Relaxed structures: I4/mmm TiAl3(112) on P63/mmc Re(10-11)

2 cells of TiAl3(112) on 4 of Re(10-11), with [1-10] along [1-210]; the film is strained by +2.0% and −0.2% in the plane and +0.0% along its normal. The learned potential PET-MAD placed the film on the substrate, for up to three pairs of terminations. DFT then relaxed up to 6 Å on each side of the interface, with the rest of the substrate held and the rest of the film rigid, and the same atoms of each slab alone.

The interface (36 Al, 48 Re and 12 Ti atoms), relaxed in r2SCAN+rVV10:
96
Lattice="-5.502 0 0 0 -10.0913 0 0 0 38.4" pbc="T T F"
Re -4.125 -10.077 7.167
Re -1.374 -10.077 7.167
Re -5.501 -5.032 7.167
Re -2.75 -5.032 7.167
Re -4.12 -7.367 7.446
Re -1.369 -7.367 7.446
Re -5.496 -2.321 7.446
Re -2.745 -2.321 7.446
Re -5.501 -8.933 9.151
Re -2.75 -8.933 9.151
Re -4.126 -3.888 9.151
Re -1.375 -3.888 9.151
Re -5.501 -6.214 9.46
Re -2.75 -6.214 9.46
Re -4.126 -1.169 9.46
Re -1.375 -1.169 9.46
Re -4.126 -7.825 11.268
Re -1.375 -7.825 11.268
Re -5.501 -2.78 11.268
Re -2.75 -2.78 11.268
Re -4.127 -5.113 11.621
Re -1.376 -5.113 11.621
Re -2.752 -0.067 11.621
Re -0.001 -0.067 11.621
Re -2.75 -6.686 13.364
Re -0.001 -6.684 13.37
Re -4.125 -1.638 13.369
Re -1.376 -1.641 13.364
Re -4.133 -9.022 13.701
Re -1.377 -9.017 13.703
Re -5.496 -3.975 13.7
Re -2.75 -3.972 13.703
Re -4.142 -5.602 15.478
Re -1.395 -5.594 15.489
Re -5.487 -0.558 15.479
Re -2.732 -0.549 15.489
Re -2.766 -7.902 15.793
Re -0.003 -7.926 15.845
Re -4.124 -2.881 15.845
Re -1.362 -2.856 15.793
Re -4.081 -9.491 17.543
Re -1.331 -9.463 17.515
Re -2.796 -4.418 17.516
Re -0.046 -4.445 17.543
Re -4.172 -6.753 17.893
Re -1.425 -6.8 17.856
Re -2.703 -1.754 17.857
Re -5.458 -1.707 17.893
Al -2.61 -8.407 19.598
Al -1.518 -3.361 19.599
Ti -5.36 -8.454 19.652
Ti -4.269 -3.409 19.652
Al -2.874 -5.734 19.896
Al -0.227 -5.74 19.912
Al -3.901 -0.693 19.912
Al -1.254 -0.688 19.896
Ti -2.152 -9.689 22.129
Al -3.501 -7.166 22.129
Al -0.796 -7.189 22.109
Ti -1.985 -4.643 22.13
Al -3.344 -2.143 22.111
Al -0.639 -2.12 22.131
Al -4.918 -9.649 22.157
Al -4.721 -4.601 22.157
Al -3.443 -8.629 24.404
Al -0.689 -8.631 24.404
Ti -4.821 -6.104 24.404
Al -2.072 -6.106 24.401
Al -3.443 -3.583 24.404
Al -0.689 -3.585 24.404
Ti -4.821 -1.058 24.404
Al -2.072 -1.06 24.401
Al -3.44 -10.069 26.685
Al -0.692 -10.066 26.686
Al -4.823 -7.544 26.683
Ti -2.07 -7.542 26.686
Al -3.44 -5.023 26.685
Al -0.692 -5.021 26.686
Al -4.823 -2.498 26.683
Ti -2.07 -2.496 26.686
Al -2.068 -8.982 28.926
Al -2.068 -3.937 28.926
Ti -4.819 -9.002 28.99
Al -3.444 -6.473 28.965
Al -0.692 -6.473 28.963
Ti -4.819 -3.957 28.99
Al -3.444 -1.427 28.965
Al -0.692 -1.427 28.963
Al -3.405 -7.974 31.223
Al -0.735 -7.968 31.225
Ti -2.069 -5.38 31.188
Al -3.405 -2.928 31.223
Al -0.735 -2.922 31.225
Ti -2.069 -0.334 31.188
Al -4.818 -5.567 31.282
Al -4.818 -0.522 31.282

The strained slab of I4/mmm TiAl3(112) alone (36 Al and 12 Ti atoms), relaxed in r2SCAN+rVV10:
48
Lattice="-5.502 0 0 0 -10.0913 0 0 0 25.6" pbc="T T F"
Al -2.073 -8.064 7.01
Al -2.074 -3.019 7.009
Al -3.502 -5.676 7.101
Al -0.645 -5.675 7.101
Al -3.503 -0.631 7.101
Al -0.645 -0.63 7.102
Ti -4.824 -8.244 7.175
Ti -4.825 -3.198 7.175
Ti -2.074 -9.662 9.328
Ti -2.074 -4.617 9.329
Al -4.825 -9.69 9.41
Al -3.453 -7.149 9.371
Al -0.695 -7.149 9.371
Al -4.825 -4.644 9.41
Al -3.453 -2.103 9.371
Al -0.695 -2.103 9.371
Al -3.448 -8.602 11.66
Al -0.694 -8.604 11.66
Ti -4.825 -6.077 11.66
Al -2.077 -6.08 11.657
Al -3.448 -3.556 11.66
Al -0.694 -3.559 11.66
Ti -4.825 -1.032 11.66
Al -2.077 -1.034 11.657
Al -3.445 -10.042 13.941
Al -0.697 -10.04 13.942
Al -4.828 -7.517 13.939
Ti -2.075 -7.515 13.942
Al -3.445 -4.996 13.941
Al -0.697 -4.994 13.942
Al -4.828 -2.471 13.939
Ti -2.075 -2.469 13.942
Ti -4.824 -8.976 16.246
Al -2.073 -8.956 16.182
Al -3.449 -6.446 16.221
Al -0.697 -6.446 16.22
Ti -4.824 -3.93 16.246
Al -2.073 -3.91 16.182
Al -3.449 -1.401 16.221
Al -0.697 -1.4 16.22
Ti -2.074 -5.353 18.444
Ti -2.074 -0.307 18.444
Al -3.41 -7.947 18.479
Al -0.74 -7.941 18.481
Al -4.823 -5.541 18.538
Al -3.41 -2.901 18.479
Al -0.74 -2.896 18.481
Al -4.823 -0.495 18.538
